Relaxed structures: amorphous Co40Fe40B10Hf10

A learned potential made each cell by melting and quenching, and DFT then relaxed it at 0 K.

A cell of the glass, with its volume free (10 B, 40 Co, 40 Fe and 10 Hf atoms), relaxed in r2SCAN:
100
Lattice="10.5624 0 0 0 10.5624 0 0 0 10.5624" pbc="T T T"
Fe 6.766 3.51 0.335
Fe 3.801 5.205 0.254
Hf 4.128 2.42 0.702
Co 9.167 3.361 0.662
Co 10.561 0.798 0.935
Co 5.9 5.671 1.116
Hf 10.1 6.348 1.083
Fe 4.788 7.707 1.147
Co 6.722 1.26 1.246
Hf 1.323 3.732 1.167
Hf 2.388 9.433 1.217
Co 0.014 8.784 1.286
Co 2.257 6.702 1.411
B 8.733 1.249 1.497
Fe 8.468 9.696 1.49
Fe 7.431 7.472 1.553
Fe 1.989 1.284 2.077
Fe 7.886 4.95 2.095
Hf 5.63 9.905 2.388
Fe 5.759 3.664 2.547
B 10.007 1.979 2.57
Co 3.78 5.164 2.647
Fe 7.893 2.601 2.77
Fe 9.807 4.034 3.051
Co 3.795 7.932 3.143
Co 3.535 2.698 3.193
Co 1.037 5.398 3.205
Co 1.362 8.034 3.2
Co 0.189 0.079 3.279
Fe 8.137 0.369 3.449
Fe 6.095 6.266 3.425
Co 9.701 8.437 3.497
B 2.595 6.476 3.756
Fe 1.231 2.563 3.877
Co 8.834 6.242 3.918
Fe 7.498 8.464 3.908
Co 5.836 1.671 4.033
Hf 3.005 10.428 4.123
Co 4.93 3.972 4.618
Co 9.528 2.021 4.696
Fe 5.314 8.473 4.734
B 6.589 10.262 4.663
Fe 2.502 4.53 4.907
Co 4.288 6.209 4.984
Hf 7.645 4.041 5.073
Co 0.797 9.166 5.167
Fe 10.511 4.129 5.296
Fe 3.738 2.108 5.426
Fe 2.876 7.992 5.436
Hf 0.66 6.634 5.512
Co 9.157 10.139 5.46
Fe 0.762 0.911 5.718
Co 6.98 6.593 5.688
Fe 7.51 1.31 5.838
Co 5.181 0.26 6.01
Fe 9.034 7.881 6.007
B 5.633 5.092 6.073
B 4.278 9.121 6.333
Fe 6.889 9.028 6.393
Co 1.889 2.827 6.591
B 2.964 6.14 6.573
Co 5.836 2.727 6.7
Co 2.639 10.134 6.708
Fe 3.885 4.177 6.894
Fe 9.148 5.429 7.019
Fe 5.003 7.23 7.093
Fe 10.284 3.086 7.335
Co 0.357 9.31 7.352
Fe 9.398 0.831 7.523
Co 1.395 5.094 7.469
Co 6.418 5.157 7.818
Fe 2.073 7.617 7.819
Co 6.851 0.362 7.912
Co 1.172 1.055 8.044
Fe 7.723 7.073 8.008
Hf 3.851 1.435 8.103
Co 8.663 9.272 8.055
Co 4.728 9.414 8.274
Hf 7.885 3.108 8.415
B 6.646 8.793 8.413
Co 10.257 7.112 8.504
Fe 3.794 5.76 8.554
Co 4.953 3.562 9.028
Co 2.291 9.713 9.023
Fe 2.256 3.523 9.086
Fe 10.228 4.653 9.343
Co 10.377 2.19 9.543
Fe 6.027 1.452 9.639
Fe 5.853 7.212 9.628
Co 10.521 9.771 9.688
B 5.86 5.138 9.756
Co 1.616 5.937 9.803
Fe 3.397 7.771 9.837
Fe 8.495 0.664 9.953
Co 7.975 5.637 10.025
B 1.147 7.941 10.082
Co 8.533 8.179 10.135
Fe 1.969 1.221 10.211
Fe 6.58 9.522 10.315
Fe 4.366 10.321 10.388

A cell of the glass, with its volume free (10 B, 40 Co, 40 Fe and 10 Hf atoms), relaxed in r2SCAN:
100
Lattice="10.5632 0 0 0 10.5632 0 0 0 10.5632" pbc="T T T"
Co 7.91 1.696 0.021
B 4.376 10.274 0.201
Hf 3.021 8.016 0.257
Fe 10.075 8.591 0.254
B 7.779 3.643 0.449
B 0.399 4.53 0.539
B 7.704 7.961 0.454
Co 4.335 1.774 0.623
Co 1.454 2.809 0.585
B 6.548 6.633 0.584
Co 5.666 8.616 0.755
Fe 2.452 5.21 0.961
Hf 9.004 5.916 0.991
Fe 2.378 0.711 1.231
Co 6.172 0.382 1.283
Fe 6.497 4.828 1.61
Co 4.292 3.853 1.66
Co 6.497 2.563 1.868
Fe 8.58 0.304 1.951
Hf 9.617 2.812 1.963
Co 4.685 6.372 2.037
Fe 1.032 9.485 1.995
Fe 3.996 9.888 2.146
Fe 0.794 7.155 2.218
Co 8.903 8.498 2.225
Fe 0.674 4.899 2.535
Fe 6.922 7.148 2.523
B 5.042 8.275 2.723
Co 4.461 1.603 3.095
Hf 2.193 2.797 3.143
Fe 3.062 7.795 3.077
Fe 6.651 9.581 3.068
B 2.53 0.29 3.278
Co 0.48 0.688 3.332
Co 2.933 5.446 3.334
Fe 7.992 4.187 3.455
Co 9.267 6.235 3.563
Fe 5.068 4.231 3.861
Hf 6.856 1.716 4.238
Co 10.308 8.422 4.195
Co 8.762 10.264 4.192
Co 9.378 1.952 4.377
Co 1.869 9.243 4.424
Co 10.21 4.249 4.493
Fe 7.987 7.96 4.459
Co 0.894 6.329 4.609
Co 5.516 7.514 4.567
Hf 4.426 9.992 4.757
Fe 7.127 5.683 4.921
Fe 2.387 1.021 5.309
Fe 2.634 4.202 5.33
Fe 4.368 2.397 5.501
Co 6.858 9.82 5.541
Fe 0.171 10.521 5.623
Hf 3.001 7.025 5.685
Fe 0.537 2.42 5.786
Fe 9.525 6.384 6.052
Fe 8.614 3.601 6.152
Co 6.177 3.756 6.167
Co 8.992 9.018 6.309
Fe 5.277 6.072 6.481
Co 0.623 8.269 6.504
Co 8.675 1.051 6.584
Co 7.17 7.589 6.571
Co 0.711 4.603 6.694
Co 5.055 8.63 6.807
Fe 6.319 1.151 6.875
Fe 2.626 9.335 7.003
Co 3.969 0.665 7.24
Fe 2.398 2.727 7.368
Co 7.55 5.464 7.364
Fe 3.24 4.942 7.63
Fe 1.262 0.629 7.72
Fe 7.237 9.701 7.904
Fe 1.245 6.598 7.966
Fe 10.12 2.404 8.061
Fe 4.799 2.64 8.109
Fe 9.772 10.108 8.15
Co 9.578 4.974 8.287
Co 3.633 7.201 8.324
Fe 7.514 2.994 8.449
Co 5.479 4.805 8.37
Hf 9.195 7.524 8.621
B 8.202 0.888 8.728
Co 4.337 9.445 8.921
Hf 6.12 7.501 8.956
Fe 1.192 4.341 9.135
Co 1.207 8.933 9.061
B 1.497 2.303 9.165
Fe 5.936 0.66 9.404
Fe 2.989 0.864 9.431
B 2.701 5.811 9.519
Co 7.398 5.208 9.736
Co 3.389 3.592 9.759
Co 9.543 3.556 10.1
Co 5.839 3.316 10.215
Co 7.947 9.819 10.222
Hf 10.523 0.719 10.369
Fe 4.707 5.663 10.385
Fe 0.737 6.566 10.353

A cell of the glass, with its volume free (10 B, 40 Co, 40 Fe and 10 Hf atoms), relaxed in r2SCAN:
100
Lattice="10.5438 0 0 0 10.5438 0 0 0 10.5438" pbc="T T T"
Fe 5.106 8.887 0.15
Fe 10.444 6.103 0.411
Co 5.782 2.177 0.513
Fe 1.016 3.988 0.541
Co 9.888 10.135 0.533
B 7.321 3.413 0.594
Co 2.341 2.034 0.778
Co 9.311 3.466 0.836
B 6.107 0.139 0.876
Co 3.285 4.326 0.934
Fe 1.689 10.296 0.974
Co 8.143 1.318 1.056
Fe 5.542 4.826 1.143
Co 6.5 7.371 1.141
Co 9.148 7.961 1.16
Co 3.996 6.876 1.4
B 3.389 8.901 1.411
Hf 8.094 5.48 1.648
Co 1.47 7.953 1.569
Co 4.171 0.263 1.705
Co 0.078 1.6 1.97
Fe 7.796 9.673 1.99
B 10.483 4.775 2.184
Fe 4.217 2.59 2.428
Fe 1.756 5.786 2.381
Fe 6.694 3.349 2.673
Co 6.335 0.909 2.811
Fe 1.662 3.439 2.874
Fe 2.176 1.063 3.024
Fe 10.049 6.659 3.041
Hf 5.436 8.883 3.102
Fe 9.399 3.352 3.226
Co 3.892 4.828 3.212
Hf 10.492 9.614 3.245
Co 5.808 6.142 3.271
Fe 7.867 7.598 3.316
Fe 2.715 9.325 3.295
Co 8.706 1.186 3.562
Fe 3.394 7.138 3.67
Fe 4.203 0.577 4.122
B 5.441 2.21 4.146
Fe 8.043 9.719 4.35
Co 1.162 7.48 4.375
Fe 0.475 1.777 4.491
Co 0.205 4.853 4.531
Hf 7.869 5.147 4.708
Co 7.312 2.547 4.783
Fe 5.419 4.179 4.855
Hf 3.053 2.713 5.138
Co 2.536 5.334 5.104
Fe 6.237 0.198 5.214
Fe 2.025 10.419 5.336
Fe 4.854 6.496 5.533
Co 6.646 8.14 5.628
Co 4.35 9.083 5.591
Fe 9.419 2.845 5.742
Hf 9.318 7.724 5.698
Co 9.799 0.079 5.764
Co 2.686 7.636 6.068
B 4.078 0.463 6.185
Co 5.379 2.077 6.21
B 7.904 9.738 6.448
Co 0.836 6.229 6.514
Co 1.097 3.707 6.597
Co 7.774 1.32 6.795
Fe 9.43 5.008 6.876
Co 0.948 1.294 6.985
Fe 0.699 9.056 7.049
Co 7.411 3.602 7.188
Fe 5.015 4.243 7.265
Hf 6.871 6.238 7.478
Co 3.349 1.78 7.578
Fe 2.909 9.774 7.584
Fe 2.854 5.069 7.655
Hf 5.876 9.944 7.786
Fe 4.377 7.61 7.852
Co 9.816 2.721 8.046
Co 7.998 8.397 7.988
Co 1.923 7.258 8.267
Fe 9.883 6.913 8.374
Hf 9.193 0.068 8.501
Fe 5.798 2.11 8.458
Fe 0.605 4.854 8.75
Co 1.807 2.86 8.993
Co 1.418 0.289 9.147
B 6.262 7.933 9.205
Co 8.823 4.692 9.276
Co 7.914 2.381 9.423
Co 4.1 3.698 9.445
Fe 6.441 4.357 9.462
Fe 4.915 6.262 9.741
B 9.099 8.441 9.709
B 6.693 0.716 9.803
Hf 3.948 0.783 9.831
Fe 0.614 8.549 9.778
Fe 7.857 6.776 9.909
Fe 2.993 8.577 9.898
Fe 10.51 1.862 10.184
Co 7.38 9.408 10.223
Fe 2.28 6.139 10.31

A cell of the glass, with its volume free (10 B, 40 Co, 40 Fe and 10 Hf atoms), relaxed in r2SCAN:
100
Lattice="10.5776 0 0 0 10.5776 0 0 0 10.5776" pbc="T T T"
Co 1.629 3.889 0.16
Fe 3.06 7.684 0.328
B 1.609 5.887 0.57
B 4.942 8.519 0.646
Co 8.315 9.865 0.598
Fe 6.408 3.901 0.816
Co 10.235 5.449 0.806
Co 5.359 6.438 0.835
Fe 3.387 0.018 0.901
B 8.576 4.114 1.064
Co 7.81 6.079 1.147
Fe 7.935 1.706 1.158
Hf 3.68 2.929 1.262
Co 3.321 5.52 1.404
Fe 6.037 10.366 1.404
Fe 10.216 2.89 1.587
Co 1.483 9.417 1.569
Co 10.138 0.32 1.774
B 5.914 2.02 1.874
B 5.095 4.774 2.044
Fe 6.727 8.052 2.165
Fe 1.613 1.522 2.276
Hf 9.755 7.985 2.255
Co 1.508 4.295 2.532
Fe 1.528 6.656 2.628
Hf 3.848 8.374 2.769
Co 4.383 0.807 2.903
Co 8.1 9.99 2.88
Fe 7.729 3.563 2.953
Fe 9.542 5.149 3.022
Fe 6.58 5.695 3.105
B 2.557 10.414 3.171
Co 6.729 1.23 3.505
Fe 9.118 1.522 3.587
Fe 5.335 3.165 3.585
Fe 3.909 5.141 3.642
Co 5.91 9.592 3.779
Fe 0.364 3.096 4.078
Co 1.334 8.87 4.105
Fe 3.004 2.161 4.24
Fe 1.018 0.691 4.349
Co 7.838 7.763 4.255
Co 5.344 7.136 4.521
B 9.044 3.518 4.609
Fe 9.69 9.637 4.613
Fe 2.814 7.036 4.795
Co 2.104 4.613 4.879
Co 3.459 9.972 5.055
Fe 5.975 4.805 5.248
Fe 8.236 5.399 5.15
Hf 0.174 6.414 5.308
Co 7.718 0.068 5.358
Fe 7.299 2.753 5.359
Fe 5.34 0.87 5.506
B 4.176 5.75 5.682
Fe 9.787 1.454 5.836
Fe 6.199 8.911 5.895
B 0.149 8.676 6.069
Co 1.47 2.722 6.18
Hf 4.212 3.335 6.401
Fe 8.733 7.912 6.37
Co 2.147 8.439 6.51
Co 0.955 10.447 6.482
Co 6.637 6.603 6.657
Co 4.317 7.608 6.692
Fe 2.919 1.042 6.867
Fe 2.407 5.553 6.927
Hf 9.665 3.679 7.067
B 6.594 10.473 7.228
Fe 7.739 1.632 7.365
Fe 4.459 9.837 7.416
Fe 6.922 4.188 7.484
Co 8.77 6.009 7.619
Co 4.715 5.508 7.729
Hf 9.241 10.064 7.728
Co 5.466 1.498 8.029
Co 0.229 8.038 7.995
Fe 6.717 8.491 8.141
Co 0.512 1.455 8.214
Fe 2.049 3.324 8.472
Co 2.546 7.292 8.455
Hf 0.576 5.611 8.898
Hf 2.135 9.775 8.999
Co 3.363 1.545 9.225
Fe 5.061 3.625 9.221
Co 4.724 7.636 9.195
Co 7.118 0.092 9.337
Co 7.463 2.775 9.429
Fe 6.48 6.004 9.373
Fe 8.544 4.807 9.635
Co 3.369 5.294 9.644
Hf 8.926 7.501 9.74
Co 4.816 9.942 9.724
Co 10.163 3.194 9.8
Co 9.278 1.119 9.852
Fe 10.466 9.745 10.283
Co 6.712 8.352 10.431
Fe 1.233 1.417 10.501
Fe 5.548 1.579 10.469
Co 0.824 7.638 10.544
